Relaxed crystal structures

LiMnTe2 (Cm), relaxed in r2SCAN:
{"group": "Cm", "cell": {"a": 8.406, "b": 3.486, "c": 7.681, "beta": 92.7}, "sites": [["Li", "2a", 0, 0, 0], ["Mn", "2a", 0.2526, 0, 0.4829], ["Te", "2a", 0.2751, 0, 0.8301], ["Te", "2a", 0.5427, 0, 0.3248]]}

LiMnTe2 (I-42d), relaxed in r2SCAN:
{"group": "I-42d", "cell": {"a": 6.494, "c": 11.556}, "sites": [["Li", "4a", 0, 0, 0], ["Mn", "4b", 0, 0, 0.5], ["Te", "8d", 0.2674, 0.25, 0.125]]}

LiMnTe2 (Pna21), relaxed in r2SCAN:
{"group": "Pna2_1", "cell": {"a": 7.047, "b": 9.265, "c": 7.432}, "sites": [["Li", "4a", 0.107, 0.6142, 0], ["Mn", "4a", 0.0708, 0.1233, -0.0009], ["Te", "4a", 0.0247, 0.1267, 0.3546], ["Te", "4a", 0.0787, 0.6326, 0.3731]]}

LiMnTe2 (P312), relaxed in r2SCAN:
{"group": "P312", "cell": {"a": 7.136, "c": 6.438}, "sites": [["Li", "1a", 0, 0, 0], ["Li", "1b", 0, 0, 0.5], ["Mn", "1c", "1/3", "2/3", 0], ["Mn", "1d", "1/3", "2/3", 0.5], ["Mn", "1e", "2/3", "1/3", 0], ["Li", "1f", "2/3", "1/3", 0.5], ["Te", "6l", 0.3387, -0.0053, 0.245]]}

NaMnTe2 (P312), relaxed in r2SCAN:
{"group": "P312", "cell": {"a": 7.297, "c": 7}, "sites": [["Na", "1a", 0, 0, 0], ["Na", "1b", 0, 0, 0.5], ["Mn", "1c", "1/3", "2/3", 0], ["Mn", "1d", "1/3", "2/3", 0.5], ["Mn", "1e", "2/3", "1/3", 0], ["Na", "1f", "2/3", "1/3", 0.5], ["Te", "6l", 0.3555, -0.0175, 0.2306]]}

LiMnTe2 (P3121), relaxed in r2SCAN:
{"group": "P3_121", "cell": {"a": 8.156, "c": 9.912}, "sites": [["Li", "3a", 0.1646, 0, "1/3"], ["Li", "3a", 0.6676, 0, "1/3"], ["Mn", "6c", 0.1626, 0.496, 0.331], ["Te", "3b", 0.178, 0, "5/6"], ["Te", "3b", 0.6589, 0, "5/6"], ["Te", "6c", 0.174, 0.5105, 0.8396]]}

NaMnTe2 (P3121), relaxed in r2SCAN:
{"group": "P3_121", "cell": {"a": 8.477, "c": 10.827}, "sites": [["Na", "3a", 0.2103, 0, "1/3"], ["Na", "3a", 0.6594, 0, "1/3"], ["Mn", "6c", 0.1547, 0.4494, 0.3083], ["Te", "3b", 0.1401, 0, "5/6"], ["Te", "3b", 0.6227, 0, "5/6"], ["Te", "6c", 0.134, 0.5067, 0.8761]]}
